Relaxed structures: amorphous As34S37.6Se28.4

A learned potential made each cell by melting and quenching, and set its density. DFT then relaxed only the atoms.

A cell of the glass (As28S31Se23), relaxed in r2SCAN-D3:
82
Lattice="13.2941 0 0 0 13.2941 0 0 0 13.2941" pbc="T T T"
S 4.382 8.686 0.273
S 7.937 7.66 0.649
S 1.396 11.211 0.632
S 10.309 10.094 0.719
S 7.081 10.915 1.123
Se 0.485 5.625 1.218
As 12.027 8.858 1.504
As 2.851 6.091 1.754
S 6.801 1.342 1.927
Se 12.132 2.146 1.918
As 6.377 6.541 1.899
As 3.268 11.608 1.936
As 9.046 1.695 2.023
As 8.559 9.39 2.022
As 8.035 4.675 2.32
S 2.667 0.475 2.454
Se 10.754 7.136 2.682
As 12.079 13.171 2.755
Se 6.229 3.204 3.041
Se 9.672 12.915 3.076
Se 3.134 4.417 3.489
S 6.407 7.784 3.802
Se 2.406 10.258 3.752
Se 5.554 12.243 3.996
As 4.069 0.836 4.19
Se 8.851 5.271 4.494
Se 11.149 10.381 4.559
Se 1.482 5.589 4.709
As 11.698 8.033 4.783
S 12.761 0.478 4.887
As 6.553 5.861 5.047
As 3.921 11.128 5.427
S 11.334 1.714 5.625
S 2.951 13.118 5.903
Se 8.325 2.193 5.999
S 9.956 7.761 6.232
S 7.677 10.134 6.353
As 9.749 0.313 6.501
As 9.986 9.991 6.655
As 6.177 1.453 6.771
Se 5.004 3.552 6.772
As 2.364 5.938 6.938
S 2.989 8.144 6.859
As 12.604 4.313 6.966
S 6.6 6.706 7.109
S 7.199 11.889 7.265
S 0.242 6.335 7.573
S 0.761 2.9 7.975
S 12.422 9.807 8.077
As 6.617 4.669 8.218
Se 2.564 11.129 8.399
S 10.342 0.492 8.746
S 6.796 1.397 8.947
Se 11.159 4.307 8.921
As 2.296 8.757 8.913
As 6.255 11.376 9.328
S 11.926 8.535 9.487
Se 9.876 11.771 9.515
S 5.299 0.152 9.551
Se 0.767 12.086 9.579
S 5.048 5.072 9.748
As 13.059 3.28 9.99
S 4.172 8.386 10.138
Se 8.479 6.198 10.381
Se 1.148 5.158 10.71
S 8.046 11.887 10.718
S 1.915 0.1 10.954
As 9.025 4.038 11.446
As 6.285 6.079 11.391
Se 11.948 9.649 11.4
As 3.306 9.67 11.833
S 4.823 11.378 11.991
S 12.178 12.777 12.617
Se 6.908 4.151 12.732
Se 12.714 7.777 12.689
As 6.285 9.702 12.712
As 1.437 4.106 12.822
Se 10.814 4.652 12.818
As 11.462 1.805 12.898
As 1.004 13.257 13.048
S 9.279 1.196 13.107
S 3.532 4.902 13.237

A cell of the glass (As28S31Se23), relaxed in r2SCAN-D3:
82
Lattice="13.2941 0 0 0 13.2941 0 0 0 13.2941" pbc="T T T"
S 5.794 11.951 0.215
S 4.333 2.099 0.445
Se 1.903 12.693 0.426
S 12.002 4.672 0.489
Se 3.869 5.78 0.567
As 11.915 6.944 0.624
S 9.222 10.159 0.755
Se 3.523 9.319 1.043
As 0.82 4.198 1.14
As 8.788 7.951 1.063
As 5.875 10.019 1.137
As 3.817 0.326 1.711
As 12.374 13.126 1.776
Se 12.706 10.736 1.921
As 7.863 2.206 2.116
S 3.757 7.379 2.08
S 10.111 12.898 2.108
S 7.045 4.317 2.403
Se 10.687 7.487 2.65
As 10.364 10.655 2.62
S 2.733 1.868 3.084
S 9.764 2.802 3.234
S 0.24 5.111 3.18
Se 6.532 1.011 3.815
As 8.7 4.678 3.954
S 4.868 11.336 3.969
Se 12.713 0.6 4.057
Se 0.415 8.326 4.123
As 1.778 0.198 4.244
S 1.86 5.011 4.439
As 2.293 9.84 4.56
As 5.773 3.022 4.967
S 8.533 12.337 5.198
S 3.56 8.136 5.281
S 6.937 9.307 5.456
S 6.017 11.149 5.529
As 1.616 6.94 5.686
S 7.73 3.732 5.828
Se 11.504 5.307 6.057
S 9.664 10.939 6.24
As 12.809 10.866 6.173
S 1.93 1.096 6.317
S 8.882 0.637 6.405
As 12.312 3.032 6.485
As 4.054 0.351 6.651
Se 6.904 6.517 6.733
S 1.708 10.661 6.685
S 5.264 2.203 7.054
As 6.111 8.672 7.493
S 11.951 9.239 7.514
Se 12.364 12.851 7.621
Se 0.895 3.616 7.885
As 10.035 12.467 7.964
S 10.746 2.854 8.12
As 10.884 5.108 8.393
As 5.796 5.223 8.44
Se 3.607 6.187 8.652
As 0.346 8.637 8.946
Se 7.859 9.493 8.927
Se 3.938 13.042 8.952
Se 13.107 5.117 9.355
S 7.922 0.718 10.04
As 3.231 1.76 10.06
Se 4.312 9.748 10.105
As 8.111 2.923 10.423
Se 6.533 6.539 10.368
S 12.119 7.759 10.4
S 0.64 10.421 10.355
Se 10.382 10.853 10.479
S 1.24 0.838 10.718
As 4.302 7.322 10.722
As 6.509 10.392 10.764
Se 11.137 12.949 11.233
Se 5.883 3.372 11.274
As 12.22 9.675 11.62
As 5.028 1.184 11.79
As 8.946 0.207 12.067
Se 9.502 2.544 12.383
Se 6.724 8.594 12.466
S 1.021 1.175 12.688
S 10.006 7.041 12.666
S 1.812 5.738 13.067

A cell of the glass (As28S31Se24), relaxed in r2SCAN-D3:
83
Lattice="13.3546 0 0 0 13.3546 0 0 0 13.3546" pbc="T T T"
S 11.484 6.143 0.038
S 10.509 2.64 0.548
S 6.852 3.912 0.607
Se 12.38 9.361 0.6
As 11.909 0.891 0.653
Se 4.129 6.663 0.71
As 0.142 7.213 0.654
Se 2.181 12.751 1.358
As 4.58 12.994 1.555
As 6.826 1.983 1.782
As 8.599 4.664 1.848
S 4.59 1.815 2.228
S 0.603 2.433 2.411
S 7.759 6.692 2.461
Se 7.211 10.086 2.592
S 2.194 8.613 2.739
Se 11.151 0.479 2.903
S 2.61 5.124 2.964
As 9.83 7.411 3.003
As 1.412 0.544 3.336
S 12.848 12.538 3.337
Se 8.009 3.063 3.602
Se 9.193 9.676 3.717
As 1.953 10.351 3.836
As 5.372 9.048 3.866
As 1.316 3.728 4.173
As 10.93 4.543 4.306
S 13.022 5.32 4.426
Se 4.215 11.08 4.46
S 5.372 4.905 4.564
As 3.517 6.141 4.773
S 10.076 6.504 5.106
S 6.682 8.743 5.718
S 4.008 1.519 5.868
As 12.33 10.36 6.204
Se 10.623 3.108 6.251
Se 10.131 12.584 6.267
As 6.582 5.498 6.354
Se 1.207 9.246 6.364
Se 0.661 1.834 6.533
Se 2.492 5.092 6.728
S 7.406 1.653 6.908
S 5.603 7.494 6.933
As 2.765 2.701 7.343
S 5.73 12.078 7.279
As 12.637 3.641 7.404
As 8.704 10.88 7.422
Se 12.175 12.419 7.372
As 5.387 0.995 7.621
As 3.093 10.214 7.636
S 11.187 9.015 7.736
S 2.031 12.21 7.941
Se 5.551 4.398 8.268
As 7.672 3.253 8.53
S 7.167 11.901 8.75
Se 8.579 6.711 8.774
S 10.224 10.313 8.986
S 12.156 2.595 9.4
S 2.993 9.455 9.757
S 2.735 12.788 9.756
S 0.744 2.622 10.018
As 7.546 8.393 10.143
Se 6.854 2.099 10.467
As 10.265 6.605 10.524
Se 1.137 4.789 10.559
S 13.289 10.969 10.571
Se 8.908 0.911 10.712
S 5.72 7.224 10.962
As 2.12 11.041 11.122
Se 9.538 4.472 11.336
As 12.524 9.078 11.535
As 5.7 11.255 11.749
S 9.075 8.052 11.794
Se 1.186 7.772 11.882
Se 4.918 0.051 12.518
As 11.611 4.051 12.46
S 7.863 11.104 12.486
Se 10.831 12.539 12.636
Se 1.831 4.36 12.794
As 8.554 13.241 12.839
S 3.965 4.753 12.932
As 5.92 7.984 13.049
S 4.64 9.942 13.264

A cell of the glass (As28S31Se23), relaxed in r2SCAN-D3:
82
Lattice="13.2941 0 0 0 13.2941 0 0 0 13.2941" pbc="T T T"
S 6.437 3.554 0.516
As 11.003 12.839 0.5
As 10.81 7.666 0.65
Se 4.993 7.25 0.719
S 10.732 5.367 0.845
As 8.151 0.686 0.932
Se 13.184 1.942 1.091
As 0.936 4.156 1.088
S 4.979 10.917 1.354
Se 3.224 3.596 1.572
As 3.776 9.035 1.804
Se 8.037 2.857 1.916
Se 12.817 8.287 1.944
S 9.752 13.206 2.369
As 12.399 10.615 2.567
S 1.26 11.327 2.728
As 11.813 2.758 2.9
Se 0.08 4.639 3.308
As 3.351 5.005 3.543
Se 8.202 7.32 3.774
Se 4.976 8.516 3.822
S 9.823 5.837 3.977
Se 5.624 4.959 4.108
Se 6.922 11.798 4.127
S 12.714 1.235 4.288
S 1.447 7.388 4.664
S 9.361 8.933 4.728
As 5.976 2.699 4.999
Se 12.183 10.858 4.994
As 1.336 10.966 4.981
As 5.006 10.598 5.058
Se 2.462 3.361 5.159
Se 2.145 13.178 5.463
As 12.714 7.693 5.646
S 9.045 0.559 5.733
S 12.049 2.066 6.045
S 12.223 5.539 6.333
As 9.984 5.694 6.255
As 7.979 11.928 6.282
S 4.218 2.793 6.417
As 2.557 8.348 6.441
S 7.419 3.296 6.61
S 6.031 9.407 6.665
Se 9.559 8.095 6.766
As 10.806 0.514 7.159
S 0.507 8.484 7.506
S 6.212 12.812 7.488
S 3.552 6.66 7.56
As 2.863 13.177 7.776
As 1.646 5.447 7.908
As 6.132 4.466 8.122
As 5.68 10.807 8.47
Se 3.228 10.921 8.505
S 0.681 13.292 8.452
S 10.044 2.181 8.618
S 2.447 3.533 8.882
Se 11.672 3.603 9.173
Se 8.068 5.509 9.27
S 6.025 2.876 9.757
S 0.955 6.171 9.961
Se 12.07 10.621 10.007
Se 8.552 9.626 10.074
S 5.607 8.245 10.4
As 0.565 0.44 10.639
As 7.93 3.641 10.754
As 1.946 4.351 10.924
As 9.911 11.47 10.888
Se 2.939 0.974 10.951
S 3.691 8.612 10.964
S 12.033 3.477 11.355
S 4.024 5.23 11.364
S 5.903 11.698 11.446
Se 0.274 11.437 11.567
Se 11.744 7.339 11.739
As 6.856 9.619 11.801
As 10.593 5.204 11.875
S 7.189 4.93 12.521
As 3.167 6.948 12.484
S 9.749 1.037 12.61
As 3.981 11.41 12.669
S 10.003 10.859 13.046
Se 3.454 0.44 13.164

A cell of the glass (As26S29Se22), relaxed in r2SCAN-D3:
77
Lattice="13.0225 0 0 0 13.0225 0 0 0 13.0225" pbc="T T T"
As 9.755 6.311 0.064
Se 5.915 12.872 0.16
Se 3.285 7.807 0.547
S 8.252 3.583 0.769
S 4.26 4.601 0.94
As 4.359 11.138 0.879
As 11.594 11.214 0.868
Se 3.642 2.494 0.973
Se 9.563 12.47 1.295
Se 0.72 5.134 1.387
Se 0.082 12.928 1.738
As 7.112 9.265 1.907
S 10.473 5.815 2.202
Se 6.177 7.107 2.412
Se 11.301 2.615 2.482
S 3.482 12.489 2.503
Se 9.396 8.937 2.571
As 9.346 3.976 2.779
Se 1.581 11.558 3.018
As 10.417 0.515 3.259
As 2.025 4.919 3.362
S 2.074 2.628 3.72
S 8.336 1.162 3.939
Se 6.55 10.533 3.87
As 8.948 10.56 4.319
As 7.128 6.469 4.537
S 3.074 7.705 4.514
Se 5.35 4.799 4.669
S 11.88 10.721 4.72
S 0.234 5.12 4.776
S 2.973 9.514 5.416
As 0.673 3.027 5.458
As 9.324 1.651 5.932
As 4.279 6.361 6.161
S 6.085 7.689 6.185
Se 9.095 8.985 6.193
As 11.517 8.996 6.238
S 2.25 0.025 6.429
As 11.738 12.227 6.446
As 3.654 1.837 6.848
S 9.518 12.56 6.758
Se 7.183 2.05 6.878
S 2.244 3.606 7.045
S 2.32 9.4 7.284
S 11.682 3.837 7.549
Se 8.666 5.501 7.775
S 11.88 10.499 7.931
Se 4.676 10.78 7.988
S 5.411 4.112 8.255
As 2.675 12.181 8.469
Se 11.967 7.051 8.618
As 12.764 2.283 8.802
As 7.537 3.566 8.756
As 10.628 5.11 9.118
Se 3.706 1.228 9.183
S 7.864 10.953 9.179
S 6.182 12.019 9.167
S 3.982 6.894 9.577
S 10.749 1.527 9.683
As 6.304 7.491 9.798
As 4.508 4.861 10.282
S 8.844 8.054 10.466
S 0.387 3.51 10.567
As 11.794 8.312 10.727
S 1.098 8.445 10.712
Se 6.583 5.593 11.258
S 5.83 9.139 11.295
As 7.96 9.872 11.321
Se 11.622 11.69 11.532
As 11.217 1.052 11.802
Se 0.589 1.686 11.769
S 11.848 6.629 12.243
Se 2.684 11.241 12.197
S 4.602 1.373 12.291
S 9.666 4.127 12.438
As 1.446 9.213 12.789
As 2.481 5.65 12.856

A cell of the glass (As28S30Se23), relaxed in r2SCAN-D3:
81
Lattice="13.2406 0 0 0 13.2406 0 0 0 13.2406" pbc="T T T"
S 6.409 2.304 0.103
Se 10.012 7.966 0.183
S 8.817 4.383 0.493
Se 5.99 7.027 0.451
Se 2.633 11.83 0.457
As 0.368 3.586 0.806
As 13.141 9.427 0.84
As 12.651 0.218 0.989
As 8.541 2.163 0.96
Se 2.038 2.111 1.763
As 5.633 11.803 1.886
S 3.126 6.161 1.958
Se 11.222 8.59 2.073
S 1.361 9.025 2.526
S 12.443 4.081 2.724
As 5.203 6.612 2.722
As 2.53 10.945 2.774
S 4.641 0.327 2.865
Se 7.806 12.004 2.935
Se 11.313 0.403 2.971
S 4.639 10.047 2.961
S 5.552 4.394 3.145
S 8.245 2.292 3.187
As 7.74 4.445 3.687
S 0.742 4.32 4.036
As 1.638 2.244 4.119
As 5.752 1.125 4.742
As 12.744 1.048 4.792
S 11.888 9.756 4.99
S 0.728 12.41 5.101
Se 7.221 12.507 5.128
Se 10.888 6.316 5.172
Se 8.639 9.168 5.195
S 3.034 6.593 5.415
As 1.019 7.753 5.555
Se 7.531 3.835 6.058
As 7.185 7.448 6.064
Se 9.711 3.084 6.348
As 10.63 8.431 6.309
Se 2.057 9.715 6.297
Se 10.647 12.564 6.534
Se 5.456 9.177 6.561
As 12.713 11.215 6.581
Se 4.676 0.352 6.801
As 10.74 5.07 7.26
As 3.688 7.549 7.323
As 3.637 2.423 7.407
S 12.503 3.685 7.381
S 5.133 5.686 7.395
S 1.533 1.544 7.745
As 1.091 4.918 7.843
S 0.421 7.06 7.759
S 8.135 7.229 8.106
S 11.075 0.308 8.472
Se 1.794 12.75 8.466
As 6.32 9.604 8.883
S 7.922 12.397 8.932
As 6.436 6.099 9.19
S 4.631 11.083 9.194
Se 4.349 2.521 9.715
As 10.036 11.982 9.705
S 1.148 4.581 10.108
S 5.335 7.902 10.054
As 3.412 4.717 10.24
S 8.298 3.326 10.337
Se 10.435 3.725 10.505
Se 10.756 6.066 10.543
S 0.9 12.8 10.58
As 6.799 0.078 10.7
Se 0.658 10.693 10.924
S 5.146 11.71 11.059
As 9.915 0.184 11.784
Se 2.62 10.064 12.188
As 7.118 4.149 12.261
S 3.625 4.351 12.444
S 7.989 12.392 12.381
Se 0.282 7.511 12.585
As 11.504 6.175 12.841
As 3.689 6.579 13.053
S 11.164 12.116 13.092
S 12.101 2.143 13.155
